Relaxed structures from a DFT study of an O vacancy holding one H in amorphous Ga-Zn oxide (Ga:Zn = 1:5)

They can include metastable forms and reference structures, such as a clean host or a free molecule. Learned potentials proposed many of the starting structures, and made any amorphous part.

A periodic cell (Ga12HO77Zn60, charge +1), relaxed in r2SCAN:
150
Lattice="12.428 0 0 0 12.428 0 0 0 12.428" pbc="T T T"
Zn 2.923 1.607 0.065
O 5.857 7.669 0.156
Zn 4.782 9.315 0.164
O 3.155 3.567 0.356
O 0.164 8.105 0.431
O 9.805 3.416 0.585
O 6.245 3.56 0.577
Zn 5.883 5.649 0.554
O 0.604 11.594 0.582
Zn 2.654 11.417 0.749
Zn 6.55 12.149 0.707
Zn 7.568 7.825 1.018
O 8.694 11.728 1.01
Zn 8.023 2.723 1.091
Zn 9.466 5.352 1.235
O 0.03 4.879 1.275
Zn 0.218 9.83 1.314
Zn 1.868 4.489 1.433
Ga 9.245 10.047 1.362
O 7.717 5.973 1.582
O 2.312 6.882 1.637
O 3.834 10.083 1.681
O 2.531 0.737 1.771
Zn 4.75 3.499 1.884
Zn 11.23 3.513 1.937
Zn 0.32 6.776 1.906
Zn 0.619 0.501 2.049
O 10.878 10.014 2.133
O 5.144 5.344 2.446
O 8.034 9.177 2.431
Zn 2.76 8.662 2.492
O 6.328 12.268 2.613
Zn 8.336 0.094 2.811
O 12.225 2.148 2.789
O 8.079 2.061 2.896
Zn 3.466 6.05 3.046
O 10.053 4.624 3.125
O 1.123 9.521 3.112
Zn 4.93 10.982 3.082
O 2.374 4.397 3.292
Zn 6.899 5.552 3.374
Zn 3.313 1.056 3.541
O 11.789 6.994 3.483
O 4.702 2.515 3.572
Ga 11.146 10.86 3.723
Zn 6.353 1.539 3.836
O 0.13 12.077 3.805
Zn 0.914 3.254 4.034
O 3.554 7.717 4.009
Zn 11.217 1.121 4.126
O 9.736 12.033 4.06
Zn 8.935 3.277 4.176
Ga 7.64 9.052 4.165
Zn 1.851 11.003 4.28
O 3.626 11.763 4.283
Ga 10.985 5.643 4.383
O 6.98 7.291 4.378
Zn 0.159 8.396 4.529
O 5.998 9.906 4.46
Zn 3.522 3.611 4.749
O 7.549 4.438 4.815
Zn 5.248 8.053 4.801
O 2.208 2.053 4.903
O 12.167 4.359 5.17
O 11.352 9.786 5.163
O 10.085 2.051 5.326
O 7.093 0.582 5.363
Zn 6.217 11.397 5.648
O 10.167 6.433 5.815
Zn 8.344 6.949 5.802
Zn 2.723 8.122 5.76
O 8.568 9.018 5.757
Zn 8.954 0.465 5.872
O 1.973 9.914 5.888
O 0.99 7.334 5.985
O 2.871 4.711 6.192
Zn 1.051 5.388 6.247
Ga 10.077 9.814 6.448
Zn 11.259 3.101 6.534
O 4.471 7.884 6.593
Zn 2.102 1.527 6.699
Zn 7.675 4.36 6.713
O 9.33 11.366 7.208
O 7.282 6.285 7.288
O 9.743 4.065 7.37
Zn 5.27 6.362 7.42
Ga 1.994 10.69 7.489
O 6.068 10.877 7.506
O 1.359 12.391 7.533
O 0.483 2.652 7.612
Zn 10.541 5.806 7.641
O 7.429 2.7 7.737
Zn 0.257 7.76 7.715
Zn 3.308 4.266 7.933
O 11.092 9.091 7.878
Zn 5.037 9.216 7.918
O 3.872 1.496 7.974
O 0.073 5.775 8.039
O 5.18 4.581 8.094
Zn 5.622 2.506 8.245
O 10.311 1.457 8.328
Zn 12.284 0.956 8.356
O 3.595 10.513 8.435
Zn 7.777 10.703 8.364
Zn 4.715 12.123 8.358
Ga 9.078 2.809 8.559
O 1.227 9.398 8.765
Ga 7.487 7.106 8.99
O 5.601 7.689 9.019
Zn 0.473 4.083 9.067
O 9.468 6.602 9.053
Zn 9.935 12.184 9.067
O 8.011 8.937 9.294
Ga 12.027 10.054 9.322
Zn 9.894 8.411 9.399
Zn 2.789 1.782 9.573
O 2.47 3.8 9.565
O 11.869 11.842 9.565
H 5.634 0.062 9.704
Zn 5.898 4.662 9.988
Zn 2.762 9.772 10.133
O 8.517 11.505 10.125
O 5.369 2.808 10.163
O 9.026 3.421 10.293
O 7.263 5.914 10.414
O 11.838 3.78 10.632
Zn 9.139 5.386 10.607
O 11.134 9.187 10.604
Zn 4.99 7.323 10.8
O 1.706 1.326 11.002
Zn 4.849 11.875 10.994
Zn 7.768 9.891 11.078
Ga 2.973 4.625 11.195
Ga 10.453 2.816 11.325
O 4.591 5.469 11.271
O 3.407 8.4 11.3
O 3.137 11.178 11.344
Zn 0.137 0.217 11.375
O 1.555 5.768 11.365
O 10.768 1.039 11.55
Zn 9.047 0.186 11.709
Ga 5.965 2.206 11.738
Zn 12.153 5.28 11.785
O 6.147 10.621 11.912
O 10.328 6.105 12.037
Zn 10.799 8.002 12.072
O 7.516 1.302 12.187
Zn 1.988 7.465 12.176
O 4.795 0.911 12.342
O 8.955 8.874 12.371

A periodic cell (Ga12HO77Zn60, charge +1), relaxed in HSE06:
150
Lattice="12.428 0 0 0 12.428 0 0 0 12.428" pbc="T T T"
Zn 2.917 1.623 0.073
O 5.859 7.674 0.154
Zn 4.777 9.318 0.159
O 3.146 3.58 0.354
O 0.163 8.113 0.435
O 9.808 3.414 0.579
O 6.244 3.558 0.582
Zn 5.889 5.655 0.561
O 0.6 11.59 0.584
Zn 6.553 12.154 0.707
Zn 2.652 11.416 0.752
Zn 7.57 7.829 1.016
O 8.698 11.726 1.013
Zn 8.024 2.72 1.088
Zn 9.472 5.352 1.235
O 0.031 4.886 1.28
Zn 0.204 9.834 1.329
Zn 1.885 4.551 1.43
Ga 9.242 10.048 1.368
O 7.726 5.98 1.582
O 2.306 6.866 1.641
O 3.83 10.07 1.682
O 2.528 0.735 1.767
Zn 4.752 3.504 1.893
Zn 11.236 3.515 1.93
Zn 0.304 6.785 1.905
Zn 0.623 0.498 2.052
O 10.867 10.017 2.143
O 5.149 5.346 2.447
O 8.039 9.175 2.433
Zn 2.757 8.654 2.501
O 6.328 12.261 2.612
Zn 8.335 0.097 2.81
O 12.222 2.148 2.786
O 8.078 2.06 2.893
O 10.06 4.622 3.121
Zn 3.476 6.055 3.055
O 1.122 9.51 3.116
Zn 4.926 10.979 3.082
O 2.388 4.399 3.289
Zn 6.904 5.561 3.375
Zn 3.31 1.056 3.54
O 11.781 6.991 3.488
O 4.704 2.508 3.575
Ga 11.145 10.862 3.726
Zn 6.354 1.53 3.833
O 0.127 12.071 3.799
Zn 0.921 3.26 4.018
O 3.564 7.72 4.011
Zn 11.211 1.117 4.108
O 9.74 12.035 4.055
Zn 8.935 3.279 4.168
Ga 7.64 9.046 4.16
Zn 1.844 10.994 4.29
O 3.618 11.76 4.272
Ga 10.983 5.639 4.38
O 6.978 7.297 4.383
Zn 0.145 8.391 4.536
O 6.012 9.909 4.459
Zn 3.512 3.597 4.752
O 7.554 4.44 4.816
Zn 5.251 8.074 4.812
O 2.2 2.049 4.9
O 12.171 4.362 5.16
O 11.351 9.795 5.164
O 10.093 2.049 5.319
O 7.099 0.574 5.359
O 8.582 9.02 5.738
Zn 6.228 11.392 5.658
O 10.158 6.417 5.809
Zn 8.343 6.959 5.805
Zn 2.727 8.124 5.757
Zn 8.959 0.47 5.866
O 1.982 9.913 5.898
O 0.996 7.337 5.989
O 2.861 4.697 6.2
Zn 1.048 5.391 6.245
Ga 10.077 9.818 6.445
Zn 11.261 3.105 6.524
O 4.473 7.884 6.596
Zn 2.089 1.53 6.7
Zn 7.683 4.358 6.712
O 9.324 11.356 7.207
O 7.292 6.288 7.294
O 9.751 4.057 7.373
Zn 5.29 6.372 7.431
Ga 1.988 10.688 7.494
O 6.062 10.876 7.511
O 1.346 12.38 7.517
O 0.478 2.645 7.616
Zn 10.536 5.802 7.637
O 7.435 2.7 7.741
Zn 0.274 7.757 7.721
Zn 3.321 4.269 7.936
O 11.092 9.093 7.869
Zn 5.028 9.215 7.923
O 3.867 1.501 7.972
O 0.07 5.777 8.039
O 5.183 4.585 8.096
Zn 12.27 0.941 8.338
O 10.301 1.444 8.317
Zn 5.629 2.512 8.259
Zn 4.699 12.122 8.347
O 3.585 10.511 8.438
Zn 7.771 10.707 8.371
Ga 9.083 2.803 8.553
O 1.221 9.399 8.765
O 9.465 6.602 9.049
Ga 7.489 7.106 8.997
O 5.606 7.69 9.025
Zn 0.472 4.081 9.068
Zn 9.937 12.175 9.063
O 8.007 8.937 9.295
Ga 12.021 10.044 9.317
Zn 9.887 8.413 9.372
Zn 2.788 1.801 9.576
O 2.472 3.81 9.567
O 11.865 11.825 9.56
H 5.613 0.08 9.699
Zn 5.893 4.667 9.99
Zn 2.762 9.772 10.137
O 8.517 11.508 10.125
O 5.384 2.808 10.17
O 9.043 3.419 10.281
O 7.266 5.914 10.411
O 11.842 3.773 10.636
Zn 9.143 5.386 10.599
O 11.14 9.156 10.582
Zn 4.983 7.319 10.805
O 1.714 1.315 11.003
Zn 4.848 11.878 11.014
Zn 7.775 9.896 11.081
Ga 2.973 4.626 11.197
Ga 10.455 2.815 11.322
O 4.588 5.467 11.269
O 3.401 8.395 11.299
Zn 0.138 0.214 11.375
O 1.556 5.763 11.371
O 3.141 11.168 11.353
O 10.764 1.041 11.536
Zn 9.045 0.188 11.714
Ga 5.964 2.209 11.747
Zn 12.152 5.267 11.792
O 6.15 10.623 11.916
O 10.329 6.106 12.036
Zn 10.801 8.001 12.066
O 7.513 1.304 12.188
Zn 1.98 7.459 12.177
O 4.793 0.923 12.345
O 8.961 8.884 12.377

A periodic cell (Ga12HO77Zn60, net moment 1 μB), relaxed in r2SCAN:
150
Lattice="12.428 0 0 0 12.428 0 0 0 12.428" pbc="T T T"
Zn 2.884 1.633 0.045
O 8.95 8.901 -0.001
O 5.821 7.674 0.155
Zn 4.741 9.338 0.169
O 3.163 3.579 0.322
Zn 5.901 5.634 0.5
O 0.126 8.123 0.45
O 9.777 3.422 0.611
O 6.231 3.585 0.568
O 0.562 11.584 0.613
Zn 2.632 11.427 0.796
Zn 6.537 12.164 0.802
Zn 7.523 7.85 1.042
O 8.694 11.766 1.128
Zn 7.986 2.752 1.17
Zn 9.46 5.374 1.234
Zn 1.89 4.658 1.317
O 12.423 4.93 1.348
Zn 0.177 9.837 1.367
Ga 9.223 10.069 1.431
O 7.714 5.995 1.579
O 2.278 6.934 1.685
O 3.853 10.107 1.727
O 2.512 0.751 1.758
Zn 4.676 3.517 1.859
Zn 11.195 3.547 1.971
Zn 0.279 6.827 1.955
Zn 0.604 0.518 2.062
O 10.848 10.021 2.216
O 5.133 5.364 2.382
Zn 2.776 8.701 2.539
O 7.974 9.197 2.453
O 6.323 12.305 2.706
O 12.19 2.16 2.772
Zn 8.328 0.145 2.956
O 8.075 2.131 2.98
Zn 3.488 6.076 3.044
O 1.12 9.532 3.126
O 2.455 4.389 3.189
O 10.026 4.65 3.161
Zn 4.939 10.991 3.174
Zn 6.838 5.58 3.353
Zn 3.322 1.069 3.514
O 11.701 7.068 3.504
O 4.715 2.527 3.566
Ga 11.132 10.916 3.783
O 0.129 12.114 3.816
Zn 6.362 1.593 3.931
Zn 0.964 3.295 3.9
O 3.621 7.73 4.013
Zn 11.173 1.183 4.134
Ga 7.648 9.04 4.202
O 9.772 12.121 4.153
Zn 8.877 3.38 4.287
Zn 1.806 11.049 4.307
O 3.583 11.784 4.287
Ga 11.032 5.64 4.391
O 6.944 7.301 4.379
Zn 0.149 8.436 4.546
O 6.048 9.958 4.56
Zn 3.519 3.605 4.744
O 2.172 2.058 4.824
O 7.426 4.509 4.872
Zn 5.267 8.114 4.907
O 12.321 4.431 5.118
O 11.37 9.831 5.21
O 7.228 0.645 5.422
O 10.136 2.218 5.363
Zn 2.705 8.115 5.711
O 8.642 8.921 5.733
Zn 6.37 11.456 5.745
O 10.096 6.218 5.844
Zn 8.311 6.841 5.785
O 0.989 7.311 5.942
O 1.974 9.885 5.858
Zn 9.038 0.684 6.194
O 2.977 4.609 6.272
Zn 1.216 5.384 6.335
Zn 11.504 3.149 6.422
Ga 10.072 9.802 6.477
Zn 2.02 1.455 6.603
O 4.394 7.968 6.65
Zn 6.985 4.453 6.736
O 7.167 6.426 7.282
O 9.288 11.28 7.29
O 1.112 12.27 7.251
Ga 1.964 10.692 7.445
Zn 5.098 6.438 7.52
O 7.741 2.876 7.596
O 6.061 10.894 7.559
O 0.568 2.525 7.658
Zn 10.646 5.888 7.661
Zn 0.369 7.789 7.719
Zn 3.581 3.714 7.878
O 10.643 3.997 7.914
O 11.111 9.049 7.881
O 3.503 1.573 7.98
O 5.32 4.59 7.952
Zn 4.973 9.312 7.959
O 10.14 1.271 8.09
O 0.216 5.867 8.075
Zn 12.135 0.84 8.157
Zn 6.218 2.004 8.348
Zn 4.682 12.328 8.274
O 3.545 10.675 8.431
Zn 7.744 10.696 8.439
Ga 9.327 2.912 8.51
O 1.241 9.408 8.765
Zn 0.298 4.073 9.002
O 9.439 6.604 9.005
Ga 7.432 7.159 8.988
O 5.536 7.765 9.059
Zn 9.9 12.146 9.179
Ga 12.016 10.038 9.302
Zn 9.886 8.394 9.397
O 8.001 8.944 9.371
Zn 2.342 1.802 9.505
O 2.46 3.817 9.521
O 11.847 11.828 9.553
H 5.567 0.042 9.721
Zn 5.959 4.639 9.872
O 5.732 2.753 10.039
Zn 2.769 9.823 10.124
O 8.454 11.524 10.213
O 9.063 3.413 10.274
O 7.256 5.944 10.396
Zn 9.13 5.392 10.563
O 11.117 9.193 10.602
O 11.914 3.724 10.738
Zn 4.935 7.305 10.818
Zn 4.839 11.9 11.032
O 1.589 1.275 11.087
Ga 2.974 4.599 11.119
Zn 7.74 9.896 11.146
O 4.619 5.411 11.158
O 3.364 8.406 11.292
Zn 0.043 0.175 11.406
Ga 10.451 2.833 11.367
O 3.161 11.142 11.418
O 10.688 1.026 11.476
O 1.593 5.726 11.562
Ga 5.988 2.227 11.734
Zn 8.991 0.193 11.803
Zn 12.144 5.273 11.83
O 10.315 6.11 12.015
O 6.138 10.65 11.995
Zn 10.768 8.018 12.08
Zn 1.957 7.509 12.212
O 4.764 0.983 12.316
O 7.49 1.306 12.3

A periodic cell (Ga12HO77Zn60, net moment 1 μB), relaxed in HSE06:
150
Lattice="12.428 0 0 0 12.428 0 0 0 12.428" pbc="T T T"
Zn 2.884 1.641 0.038
O 8.955 8.91 0.008
O 5.817 7.681 0.152
Zn 4.726 9.351 0.154
O 3.155 3.586 0.318
Zn 5.907 5.638 0.503
O 0.121 8.128 0.459
O 9.779 3.426 0.61
O 6.235 3.582 0.568
O 0.56 11.578 0.617
Zn 2.631 11.428 0.802
Zn 6.546 12.165 0.802
Zn 7.515 7.858 1.043
O 8.702 11.763 1.134
Zn 7.988 2.748 1.167
Zn 9.46 5.378 1.235
Zn 1.895 4.68 1.315
O 12.424 4.932 1.354
Zn 0.165 9.838 1.382
Ga 9.22 10.069 1.44
O 7.718 6.005 1.581
O 2.509 0.755 1.749
O 2.274 6.932 1.686
O 3.851 10.099 1.732
Zn 4.681 3.519 1.858
Zn 11.195 3.55 1.969
Zn 0.274 6.83 1.958
Zn 0.608 0.517 2.064
O 10.838 10.021 2.227
O 5.135 5.363 2.379
Zn 2.776 8.698 2.547
O 7.978 9.197 2.458
O 6.322 12.304 2.703
O 12.185 2.162 2.77
Zn 8.325 0.148 2.96
O 8.076 2.132 2.979
Zn 3.494 6.082 3.036
O 1.119 9.522 3.133
O 2.454 4.397 3.189
O 10.031 4.651 3.162
Zn 4.937 10.991 3.174
Zn 6.837 5.591 3.356
Zn 3.314 1.071 3.51
O 11.706 7.058 3.516
O 4.71 2.522 3.563
Ga 11.135 10.918 3.785
O 0.127 12.109 3.81
Zn 6.361 1.59 3.92
Zn 0.963 3.301 3.894
O 3.63 7.729 4.013
Zn 11.164 1.179 4.118
O 9.779 12.121 4.145
Ga 7.646 9.04 4.199
Zn 8.873 3.384 4.286
Zn 1.802 11.042 4.316
O 3.576 11.786 4.276
Ga 11.03 5.635 4.394
O 6.946 7.308 4.386
Zn 0.14 8.433 4.555
O 6.059 9.964 4.559
Zn 3.503 3.594 4.739
O 2.158 2.054 4.82
O 7.412 4.5 4.867
Zn 5.269 8.131 4.909
O 12.319 4.432 5.119
O 11.368 9.839 5.212
O 7.237 0.637 5.407
O 10.148 2.221 5.361
Zn 2.715 8.121 5.705
O 8.657 8.929 5.716
O 10.084 6.198 5.841
Zn 8.313 6.863 5.796
Zn 6.375 11.457 5.76
O 1.002 7.318 5.95
O 1.985 9.887 5.869
Zn 9.035 0.703 6.192
O 2.969 4.594 6.274
Zn 1.218 5.39 6.332
Zn 11.507 3.154 6.426
Ga 10.073 9.811 6.474
Zn 2.005 1.449 6.602
O 4.4 7.968 6.649
Zn 6.989 4.459 6.737
O 1.094 12.254 7.236
O 7.171 6.433 7.289
O 9.283 11.274 7.293
Ga 1.958 10.692 7.45
Zn 5.109 6.449 7.533
O 7.771 2.898 7.596
O 6.059 10.879 7.56
O 0.561 2.509 7.677
Zn 10.641 5.883 7.658
Zn 0.385 7.793 7.724
Zn 3.589 3.704 7.877
O 10.665 3.995 7.929
O 5.319 4.596 7.946
O 11.108 9.053 7.873
O 3.473 1.577 7.972
Zn 4.964 9.312 7.96
Zn 12.126 0.82 8.15
O 10.136 1.27 8.086
O 0.212 5.876 8.073
Zn 6.27 1.98 8.346
Zn 4.665 12.338 8.265
O 3.534 10.675 8.433
Zn 7.736 10.695 8.448
Ga 9.344 2.916 8.512
O 1.232 9.414 8.767
Zn 0.276 4.08 9.001
O 9.435 6.601 8.999
Ga 7.428 7.158 8.995
O 5.535 7.766 9.066
Zn 9.896 12.139 9.166
Ga 12.006 10.028 9.299
Zn 9.877 8.394 9.37
O 7.996 8.939 9.374
Zn 2.307 1.835 9.493
O 2.465 3.83 9.525
O 11.835 11.812 9.553
H 5.568 0.035 9.711
Zn 5.954 4.634 9.864
O 5.787 2.745 10.035
Zn 2.77 9.824 10.127
O 8.46 11.524 10.214
O 9.086 3.415 10.271
O 7.256 5.941 10.391
Zn 9.128 5.396 10.558
O 11.122 9.157 10.581
O 11.919 3.718 10.748
Zn 4.926 7.297 10.823
Zn 4.844 11.906 11.043
O 1.599 1.25 11.078
Ga 2.972 4.604 11.121
Zn 7.746 9.899 11.15
O 4.618 5.403 11.153
O 3.352 8.395 11.283
Zn 0.042 0.176 11.41
Ga 10.455 2.833 11.371
O 3.186 11.113 11.44
O 10.688 1.031 11.48
O 1.591 5.722 11.569
Ga 5.999 2.229 11.732
Zn 8.994 0.192 11.808
Zn 12.142 5.264 11.84
O 10.315 6.11 12.016
O 6.146 10.652 12.001
Zn 10.767 8.018 12.08
Zn 1.946 7.504 12.212
O 4.766 1 12.305
O 7.493 1.304 12.305

A periodic cell (Ga12HO77Zn60, charge -1), relaxed in r2SCAN:
150
Lattice="12.428 0 0 0 12.428 0 0 0 12.428" pbc="T T T"
Zn 2.9 1.639 0.044
O 8.958 8.915 0.031
O 5.826 7.661 0.154
Zn 4.747 9.326 0.187
O 3.159 3.593 0.324
O 6.241 3.574 0.511
Zn 5.933 5.616 0.464
O 0.127 8.124 0.457
O 9.775 3.421 0.61
O 0.553 11.58 0.627
Zn 2.63 11.424 0.812
Zn 6.546 12.175 0.804
Zn 7.517 7.864 1.063
Zn 7.978 2.735 1.157
Zn 9.46 5.373 1.235
O 8.697 11.791 1.187
Zn 1.889 4.656 1.326
O 12.423 4.931 1.348
Zn 0.175 9.834 1.376
Ga 9.213 10.088 1.465
O 7.717 6.004 1.577
O 2.285 6.945 1.684
O 3.851 10.104 1.736
O 2.518 0.754 1.754
Zn 4.698 3.507 1.813
Zn 11.191 3.548 1.969
Zn 0.289 6.825 1.958
Zn 0.611 0.527 2.061
O 10.848 10.003 2.232
O 5.141 5.355 2.351
O 7.959 9.211 2.474
Zn 2.778 8.704 2.554
O 6.282 12.332 2.689
O 12.191 2.166 2.769
O 8.052 2.155 2.976
Zn 3.508 6.077 3.03
Zn 8.275 0.143 3.071
O 1.117 9.526 3.133
O 2.436 4.418 3.203
O 10.025 4.655 3.158
Zn 4.938 11 3.19
Zn 6.825 5.606 3.348
Zn 3.314 1.077 3.518
O 4.695 2.55 3.544
O 11.695 7.067 3.497
Ga 11.154 10.914 3.787
O 0.147 12.116 3.81
Zn 6.33 1.615 3.914
Zn 0.953 3.307 3.906
O 3.633 7.725 4.015
Zn 11.173 1.186 4.13
Ga 7.63 9.072 4.229
O 9.81 12.121 4.158
Zn 8.858 3.391 4.288
Zn 1.8 11.051 4.324
O 3.569 11.792 4.285
Ga 11.027 5.643 4.391
O 6.923 7.328 4.382
Zn 0.144 8.428 4.546
O 6.039 9.997 4.585
Zn 3.506 3.614 4.746
O 2.157 2.063 4.817
O 7.434 4.559 4.872
Zn 5.258 8.161 4.937
O 12.313 4.441 5.122
O 11.39 9.833 5.221
O 7.329 0.574 5.266
O 10.133 2.234 5.351
Zn 2.696 8.097 5.707
O 8.667 8.915 5.725
O 10.09 6.223 5.842
Zn 8.296 6.831 5.774
Zn 6.327 11.523 5.825
O 0.98 7.302 5.939
O 1.993 9.875 5.859
Zn 9.05 0.7 6.219
O 2.97 4.597 6.288
Zn 11.488 3.155 6.422
Zn 1.219 5.376 6.351
Ga 10.083 9.805 6.481
Zn 1.994 1.459 6.601
Zn 6.966 4.465 6.74
O 4.37 7.96 6.664
O 1.058 12.243 7.18
O 7.159 6.441 7.285
O 9.318 11.276 7.312
Ga 1.982 10.712 7.434
O 7.782 2.902 7.537
Zn 5.075 6.434 7.528
O 0.53 2.521 7.648
O 6.131 10.763 7.557
Zn 10.646 5.897 7.658
Zn 0.38 7.799 7.718
Zn 3.598 3.644 7.879
O 10.657 4.009 7.931
O 5.299 4.599 7.939
O 11.117 9.042 7.887
O 3.376 1.598 8.015
Zn 4.96 9.299 7.978
Zn 12.124 0.823 8.132
O 10.126 1.276 8.089
O 0.216 5.881 8.081
Zn 6.264 1.873 8.16
Zn 4.771 12.381 8.205
O 3.562 10.715 8.413
Ga 9.322 2.932 8.506
Zn 7.779 10.671 8.47
O 1.256 9.42 8.759
Zn 0.295 4.075 8.999
O 9.439 6.597 9.008
Ga 7.423 7.15 8.998
O 5.528 7.752 9.072
Zn 9.905 12.162 9.199
Ga 12.026 10.039 9.299
Zn 9.896 8.382 9.409
O 8.01 8.917 9.419
Zn 2.27 1.813 9.538
O 2.431 3.838 9.526
O 11.861 11.83 9.559
H 5.593 12.29 9.737
Zn 5.975 4.586 9.838
O 5.856 2.692 9.935
Zn 2.795 9.852 10.11
O 8.493 11.494 10.248
O 9.07 3.415 10.276
O 7.249 5.918 10.395
Zn 9.129 5.39 10.566
O 11.141 9.179 10.602
O 11.913 3.734 10.744
Zn 4.925 7.284 10.823
Zn 4.826 11.887 11.037
O 1.549 1.311 11.138
Ga 2.963 4.61 11.113
O 4.627 5.385 11.131
Zn 7.728 9.887 11.171
O 3.373 8.422 11.288
Zn 0.038 0.166 11.42
Ga 10.454 2.832 11.367
O 3.131 11.162 11.428
O 10.685 1.023 11.475
O 1.593 5.748 11.571
Ga 6.021 2.211 11.651
Zn 9.005 0.171 11.84
Zn 12.146 5.285 11.83
O 10.314 6.119 12.02
O 6.144 10.633 12.045
Zn 10.762 8.032 12.098
Zn 1.961 7.531 12.213
O 4.769 1.012 12.28
O 7.499 1.293 12.289

A periodic cell (Ga12HO77Zn60, charge -1), relaxed in HSE06:
150
Lattice="12.428 0 0 0 12.428 0 0 0 12.428" pbc="T T T"
Zn 2.898 1.65 0.04
O 8.964 8.921 0.044
O 5.827 7.662 0.153
Zn 4.742 9.331 0.181
O 3.149 3.603 0.322
O 6.242 3.57 0.508
Zn 5.942 5.617 0.468
O 0.124 8.132 0.465
O 9.777 3.424 0.608
O 0.55 11.578 0.631
Zn 2.63 11.427 0.816
Zn 6.56 12.172 0.803
Zn 7.514 7.87 1.069
Zn 7.979 2.728 1.15
Zn 9.46 5.376 1.238
O 8.701 11.786 1.191
Zn 1.895 4.683 1.327
O 12.423 4.935 1.353
Zn 0.163 9.838 1.39
Ga 9.21 10.089 1.476
O 7.722 6.011 1.583
O 2.514 0.761 1.746
O 2.281 6.944 1.686
O 3.847 10.097 1.737
Zn 4.701 3.511 1.811
Zn 11.191 3.552 1.967
Zn 0.282 6.83 1.96
Zn 0.615 0.528 2.065
O 10.84 10.002 2.242
O 5.143 5.356 2.349
O 7.962 9.212 2.483
Zn 2.776 8.703 2.562
O 6.274 12.335 2.681
O 12.185 2.168 2.769
O 8.052 2.156 2.969
Zn 3.514 6.086 3.024
Zn 8.267 0.144 3.086
O 1.114 9.518 3.139
O 2.433 4.429 3.205
O 10.029 4.655 3.158
Zn 4.936 11.004 3.19
Zn 6.824 5.618 3.355
Zn 3.304 1.082 3.515
O 4.689 2.548 3.541
O 11.698 7.059 3.508
Ga 11.161 10.913 3.788
O 0.147 12.112 3.805
Zn 6.329 1.617 3.898
Zn 0.951 3.314 3.902
O 3.641 7.728 4.013
Zn 11.159 1.182 4.111
O 9.821 12.117 4.144
Ga 7.625 9.078 4.231
Zn 8.851 3.393 4.283
Zn 1.796 11.044 4.332
O 3.559 11.795 4.269
Ga 11.021 5.64 4.393
O 6.925 7.337 4.394
Zn 0.134 8.425 4.554
O 6.046 10.008 4.584
Zn 3.489 3.607 4.741
O 2.143 2.064 4.816
O 7.408 4.537 4.862
Zn 5.258 8.183 4.939
O 12.307 4.444 5.122
O 7.349 0.56 5.233
O 11.392 9.842 5.223
O 10.141 2.235 5.345
Zn 2.705 8.105 5.702
O 8.686 8.925 5.705
O 10.076 6.205 5.839
Zn 8.299 6.867 5.792
Zn 6.326 11.541 5.849
O 0.991 7.312 5.945
O 2.003 9.88 5.871
Zn 9.041 0.724 6.223
O 2.961 4.593 6.285
Zn 1.216 5.385 6.345
Zn 11.48 3.164 6.425
Ga 10.088 9.814 6.479
Zn 1.979 1.462 6.606
Zn 6.973 4.47 6.738
O 4.373 7.951 6.661
O 1.056 12.234 7.184
O 7.168 6.443 7.295
O 9.322 11.269 7.32
Ga 1.986 10.713 7.441
O 7.803 2.917 7.535
Zn 5.09 6.44 7.539
O 6.157 10.704 7.541
O 0.509 2.51 7.657
Zn 10.638 5.891 7.656
Zn 0.395 7.802 7.724
Zn 3.596 3.649 7.878
O 10.662 4.008 7.942
O 5.3 4.6 7.929
O 11.116 9.043 7.881
O 3.349 1.623 8.008
Zn 4.957 9.287 7.977
Zn 12.114 0.806 8.125
O 10.117 1.274 8.086
Zn 6.299 1.844 8.136
O 0.207 5.888 8.077
Zn 4.782 12.384 8.181
O 3.563 10.705 8.413
Ga 9.329 2.932 8.51
Zn 7.779 10.661 8.48
O 1.25 9.427 8.761
Zn 0.277 4.079 8.996
O 9.437 6.592 9.007
Ga 7.42 7.144 9.011
O 5.529 7.741 9.08
Zn 9.903 12.153 9.187
Ga 12.02 10.03 9.296
Zn 9.89 8.381 9.388
O 8.008 8.905 9.432
Zn 2.258 1.844 9.533
O 2.426 3.858 9.531
O 11.851 11.814 9.558
H 5.597 12.255 9.729
Zn 5.968 4.576 9.829
O 5.9 2.684 9.931
Zn 2.801 9.855 10.112
O 9.088 3.413 10.275
O 8.505 11.487 10.253
O 7.25 5.907 10.392
Zn 9.13 5.39 10.563
O 11.152 9.143 10.583
O 11.912 3.733 10.75
Zn 4.916 7.276 10.83
Zn 4.828 11.891 11.047
O 1.555 1.301 11.128
Ga 2.959 4.617 11.116
O 4.623 5.377 11.123
Zn 7.734 9.887 11.178
O 3.366 8.417 11.287
Zn 0.041 0.168 11.422
Ga 10.457 2.831 11.37
O 3.139 11.149 11.44
O 10.688 1.028 11.483
Ga 6.03 2.209 11.644
O 1.591 5.747 11.578
Zn 9.01 0.169 11.845
Zn 12.143 5.277 11.839
O 10.313 6.12 12.023
Zn 10.761 8.033 12.099
O 6.149 10.63 12.054
Zn 1.952 7.529 12.214
O 4.766 1.029 12.265
O 7.501 1.288 12.289
